Relaxed structures: amorphous C67Si27N6 at 2.169 g/cm³

A learned potential made each cell by melting and quenching, and DFT then relaxed it at 0 K.

A cell of the glass, at a fixed density (67 C, 6 N and 27 Si atoms), relaxed in r2SCAN+rVV10:
100
Lattice="10.8036 0 0 0 10.8036 0 0 0 10.8036" pbc="T T T"
C 6.534 1.433 0.32
C 0.798 8.904 0.296
C 0.078 0.454 0.401
C 5.978 0.12 0.494
C 10.71 3.063 0.503
C 1.626 5.191 0.474
C 1.737 7.884 0.533
Si 3.522 4.23 0.902
C 10.566 1.703 1.037
Si 7.726 3.953 1.104
C 0.566 10.136 1.121
C 7.229 2.138 1.33
C 10.362 4.133 1.332
C 3.97 8.904 1.267
C 0.447 5.248 1.422
N 6.704 5.443 1.355
C 2.752 8.277 1.582
C 5.732 10.592 1.864
C 9.253 4.042 2.313
C 4.784 9.642 2.308
C 10.199 1.595 2.389
C 7.442 1.494 2.542
C 0.278 6.113 2.495
N 3.864 3.995 2.64
C 0.503 10.136 2.553
C 6.442 0.527 2.841
Si 6.03 5.537 2.919
C 2.149 8.086 3.047
C 10.434 0.37 3.069
C 9.524 2.762 3.158
C 1.517 6.619 3.181
N 4.497 6.495 3.27
Si 3.075 5.418 3.357
C 5.229 3.904 3.453
Si 9.405 5.578 3.538
C 1.049 9.131 3.455
C 8.227 2.083 3.707
C 4.662 9.486 3.716
C 7.541 5.851 3.996
Si 3.879 7.922 4.137
C 5.979 0.656 4.16
C 9.789 0.19 4.325
Si 6.345 2.497 4.287
Si 0.275 3.471 4.406
C 8.763 1.088 4.729
C 5.165 10.443 4.662
C 0.505 9.077 4.754
C 6.663 6.106 5.02
Si 1.105 6.366 5.032
C 10.457 5.166 5.188
C 10.231 9.964 5.179
Si 5.316 4.625 5.252
C 0.466 2.405 5.839
N 6.249 3.283 5.835
C 0.958 8.101 5.823
Si 3.296 5.707 5.941
C 8.362 1.127 6.06
C 6.588 7.053 6.125
C 4 7.511 6.065
C 4.85 10.544 6.072
C 9.64 9.839 6.478
C 7.868 7.177 6.585
C 0.658 1.54 6.697
C 5.383 7.529 6.729
Si 2.585 8.738 6.764
C 3.676 10.273 6.758
C 8.703 0.012 6.911
Si 7.521 2.671 6.884
C 9.056 6.912 7.004
Si 9.854 5.152 7.06
Si 10.388 8.232 7.165
N 8.462 4.113 7.374
Si 5.575 0.36 7.724
Si 1.13 0.306 7.908
C 3.751 0.432 7.908
Si 2.424 4.916 7.909
C 6.783 1.697 8.265
C 2.725 1.099 8.497
C 0.564 5.296 8.523
Si 5.814 7.952 8.516
Si 7.94 0.126 8.666
Si 7.985 5.181 8.757
C 0.19 7.863 8.918
C 6.308 9.806 8.949
Si 2.868 2.863 9.075
N 6.764 6.488 9.114
C 0.736 6.611 9.304
Si 10.293 10.694 9.542
Si 3.417 6.383 9.56
C 4.371 7.947 9.659
Si 6.181 2.625 9.778
C 0.107 8.917 9.855
Si 0.975 3.877 9.986
C 4.346 3.421 10.133
C 7.323 4.078 10.08
C 5.596 9.945 10.324
C 4.441 5.054 10.373
Si 6.195 5.51 10.491
C 1.681 6.604 10.523
C 4.596 8.939 10.674

A cell of the glass, at a fixed density (67 C, 6 N and 27 Si atoms), relaxed in r2SCAN+rVV10:
100
Lattice="10.8036 0 0 0 10.8036 0 0 0 10.8036" pbc="T T T"
C 8.953 10.361 0.013
N 4.704 8.875 0.075
Si 1.479 1.27 0.698
N 2.49 6.728 0.664
C 10.71 8.111 0.723
C 9.557 5.86 0.979
C 5.589 9.273 0.99
C 4.185 4.277 1.086
C 1.969 3.089 1.256
C 9.653 7.238 1.314
C 3.462 3.057 1.426
C 9.489 10.638 1.418
Si 9.999 1.513 1.65
C 5.584 4.353 1.582
C 8.529 5.204 1.682
Si 3.374 5.892 1.742
C 6.217 3.183 1.917
C 4.03 1.925 2.069
C 6.073 5.627 2.128
C 5.461 1.991 2.253
C 8.618 3.924 2.293
C 7.445 5.987 2.299
C 5.011 6.553 2.383
Si 10.29 9.235 2.402
Si 2.881 0.309 2.465
C 9.062 7.763 2.534
C 7.533 3.117 2.552
Si 1.464 4.009 2.817
Si 4.617 9.392 2.823
C 6.311 1.266 3.127
C 7.926 7.121 3.092
N 2.423 5.376 3.239
Si 10.116 3.226 3.286
C 5.047 7.613 3.304
C 7.5 2.009 3.429
C 0.682 9.792 4.055
C 1.776 10.661 4.088
C 6.018 0.467 4.256
C 7.263 7.163 4.46
C 5.025 10.335 4.462
C 5.831 7.278 4.553
C 7.933 1.732 4.784
Si 2.247 5.936 4.987
C 9.909 3.1 5.114
N 5.502 3.69 5.214
C 6.945 0.877 5.259
C 0.612 6.846 5.416
C 8.907 2.313 5.686
N 1.799 4.312 5.652
C 4.517 3.526 5.811
C 7.857 6.815 5.751
C 5.122 6.926 5.819
Si 0.508 8.734 5.822
Si 2.549 0.175 5.91
C 10.396 6.044 5.884
C 4.655 10.104 5.861
C 3.59 6.901 6.033
Si 0.117 4.2 6.166
C 9.043 6.468 6.409
C 6.809 0.544 6.583
Si 2.877 3.369 6.654
Si 3.624 8.689 6.717
N 2.467 1.674 6.821
C 1.879 9.53 6.884
C 5.682 10.552 6.881
Si 6.477 6.532 6.966
C 8.824 1.973 7.165
C 7.801 1.01 7.518
C 10.741 3.632 8.033
C 8.997 6.577 7.951
Si 10.366 7.95 8.045
Si 2.769 6.086 8.108
C 9.707 2.451 8.233
C 5.675 9.965 8.167
C 2.663 4.151 8.361
C 4.536 9.018 8.366
C 7.583 6.905 8.483
Si 2.051 1.486 8.616
C 1.017 6.753 8.701
C 7.749 0.39 8.787
Si 10.345 5.448 8.849
Si 1.397 10.047 8.758
C 1.365 3.374 8.851
C 4.343 6.146 9.072
C 6.72 10.237 9.085
C 9.666 1.747 9.538
C 5.261 2.981 9.459
C 7.057 7.614 9.546
Si 5.144 7.669 9.49
C 3.594 0.983 9.633
C 4.591 1.928 9.598
Si 4.193 4.433 9.622
C 8.782 0.638 9.739
Si 3.536 9.915 9.73
Si 10.287 9.182 10.019
Si 7.267 9.227 10.592
C 10.482 2.148 10.74
Si 0.744 3.681 10.66
Si 1.06 6.814 10.697
C 10.582 5.347 10.775

A cell of the glass, at a fixed density (67 C, 6 N and 27 Si atoms), relaxed in r2SCAN+rVV10:
100
Lattice="10.8036 0 0 0 10.8036 0 0 0 10.8036" pbc="T T T"
C 3.637 2.086 0.112
C 0.432 2.53 0.129
Si 10.608 8.78 0.082
N 7.404 0.766 0.233
Si 2.634 7.85 0.297
Si 4.173 9.744 0.339
Si 9.665 4.818 0.504
Si 7.299 9.755 0.546
N 0.947 7.521 0.703
C 7.75 1.721 0.821
Si 1.899 1.721 0.886
Si 6.6 5.645 1.033
Si 4.6 3.45 1.135
Si 3.241 5.281 1.27
C 6.209 3.902 1.58
Si 0.474 6.088 1.559
N 3.629 6.994 1.582
N 10.384 9.517 1.648
C 1.716 4.827 2.082
N 4.341 9.6 2.061
Si 7.637 3.024 2.194
C 9.179 4.017 2.244
C 6.586 7.152 2.167
C 7.702 7.933 2.395
Si 4.809 7.914 2.511
C 1.822 1.254 2.654
Si 9.545 8.27 2.743
Si 0.553 10.471 2.76
Si 7.472 9.734 2.906
Si 1.257 3.338 3.037
C 10.222 3.318 3.238
C 10.552 6.714 3.227
Si 3.44 9.912 3.533
C 2.862 0.995 3.705
C 7.609 1.955 3.762
Si 9.675 5.065 3.786
C 1.67 9.23 3.762
Si 1.363 7.362 3.941
C 9.088 9.654 3.97
C 10.085 0.076 4.096
Si 9.447 1.919 4.291
C 4.583 8.54 4.347
C 6.638 1.35 4.432
C 2.278 3.232 4.638
C 3.025 1.965 4.734
Si 6.127 9.518 4.719
C 5.828 0.549 5.118
C 1.269 9.72 5.14
C 0.212 10.615 5.223
C 2.346 6.724 5.271
Si 8.265 8.797 5.492
C 9.364 4.945 5.582
C 2.309 4.122 5.731
Si 3.785 7.816 5.864
C 3.743 1.635 5.987
C 4.82 0.77 6.145
C 9.77 2.462 6.054
C 2.11 5.568 6.063
C 9.69 3.805 6.425
C 9.444 6.073 6.424
C 8.743 7.334 6.423
C 0.169 0.388 6.523
C 1.944 9.702 6.473
C 3.217 9.259 6.833
C 10.34 1.55 6.978
C 2.737 3.554 6.986
N 4.851 7.134 7.106
C 3.295 2.319 7.182
C 1.094 10.47 7.297
C 2.216 5.719 7.521
Si 4.505 10.392 7.615
C 10.134 5.67 7.694
C 10.084 4.256 7.777
C 2.671 4.485 8.03
C 5.478 7.427 8.126
Si 8.728 7.512 8.304
C 10.599 1.879 8.357
C 10.489 6.942 8.39
C 3.588 1.994 8.548
C 2.058 6.795 8.452
C 0.836 7.677 8.565
Si 6.325 9.261 8.679
C 0.762 10.307 8.657
C 10.376 3.244 8.813
C 4.005 0.713 9.018
C 8.221 9.109 9.014
C 0.324 0.826 9.186
C 0.73 9.062 9.286
C 3.009 4.222 9.364
C 3.381 2.864 9.63
C 7.75 6.491 9.61
C 2.731 6.629 9.692
Si 5.943 7.033 9.986
C 10.505 3.511 10.215
C 3.061 5.364 10.202
C 8.721 9.149 10.3
C 4.035 0.679 10.412
C 0.724 1.24 10.445
C 5.784 8.995 10.468
C 8.111 5.673 10.664

A cell of the glass, at a fixed density (67 C, 6 N and 27 Si atoms), relaxed in r2SCAN+rVV10:
100
Lattice="10.8036 0 0 0 10.8036 0 0 0 10.8036" pbc="T T T"
Si 10.318 5.518 0.068
C 8.496 9.298 0.07
C 1.853 2.096 0.493
C 9.181 8.115 0.471
C 7.423 0.66 0.729
C 2.368 6.857 0.704
Si 2.214 8.778 0.808
Si 4.279 7.143 1.004
C 8.132 10.283 1.029
C 5.464 2.787 1.342
C 4.006 8.979 1.319
Si 9.745 3.585 1.728
C 10.72 5.142 1.835
Si 7.035 2.046 2.006
C 4.847 3.959 2.003
Si 1.31 1.67 2.13
C 7.922 3.735 2.098
Si 1.601 5.749 2.114
C 4.554 9.874 2.123
C 5.694 5.018 2.224
N 10.356 1.971 2.258
C 7.162 4.881 2.278
Si 9.193 8.098 2.35
C 1.34 9.525 2.353
C 8.478 9.866 2.41
C 5.254 6.466 2.486
Si 3.138 4.085 2.787
N 1.242 10.775 2.772
C 5.118 10.727 2.948
Si 9.37 0.642 3.013
Si 7.283 6.635 2.95
C 2.529 2.416 3.397
Si 0.643 8.198 3.543
Si 6.991 10.316 3.526
C 7.758 1.237 3.646
C 1.906 6.819 3.64
Si 4.368 1.412 3.868
Si 3.972 6.745 3.916
Si 0.248 0.15 4.413
C 5.585 2.749 4.385
N 3.55 5.025 4.435
N 6.717 9.14 4.732
C 7.959 2.131 4.781
C 6.884 2.966 5.018
Si 6.631 7.391 5.093
C 0.547 9.281 5.064
Si 1.712 2.682 5.165
Si 2 5.789 5.199
N 0.312 1.634 5.314
Si 4.5 3.82 5.362
C 4.677 7.602 5.448
C 4.003 1.15 5.672
Si 9.523 2.316 5.821
Si 5.341 9.372 5.85
C 6.989 4.121 5.974
C 3.325 2.422 6.081
C 9.538 4.134 6.131
C 1.244 4.294 6.053
C 0.931 9.109 6.307
C 4.714 0.255 6.43
C 5.774 4.583 6.418
C 8.286 4.728 6.388
C 10.714 4.761 6.554
C 4.148 7.023 6.778
C 7.169 6.907 6.938
Si 2.354 7.144 7.034
C 8.313 5.979 7.071
N 9.278 1.636 7.442
C 3.383 2.977 7.422
C 1.519 8.893 7.445
C 6.3 9.143 7.4
Si 5.509 6.05 7.465
C 10.721 5.778 7.573
C 7.257 8.178 7.637
C 5.308 0.492 7.753
Si 2.194 4.348 7.804
C 9.442 6.348 7.878
C 1.329 6.056 8.167
C 6.22 10.3 8.179
C 4.285 2.698 8.393
C 9.341 2.31 8.479
C 5.173 1.605 8.603
C 8.171 8.317 8.701
C 1.479 9.175 8.786
C 9.119 7.299 8.975
C 5.17 5.626 9.296
C 7.007 10.421 9.339
C 9.422 3.007 9.554
C 7.939 9.389 9.598
Si 4.336 3.902 9.744
C 2.469 4.194 9.82
C 5.816 1.66 9.889
Si 1.601 5.861 10.038
C 1.653 9.304 10
C 6.782 0.682 10.257
C 5.008 6.404 10.305
C 9.505 7.121 10.335
C 2.076 3.082 10.585
C 9.58 3.792 10.594
C 5.307 2.699 10.795
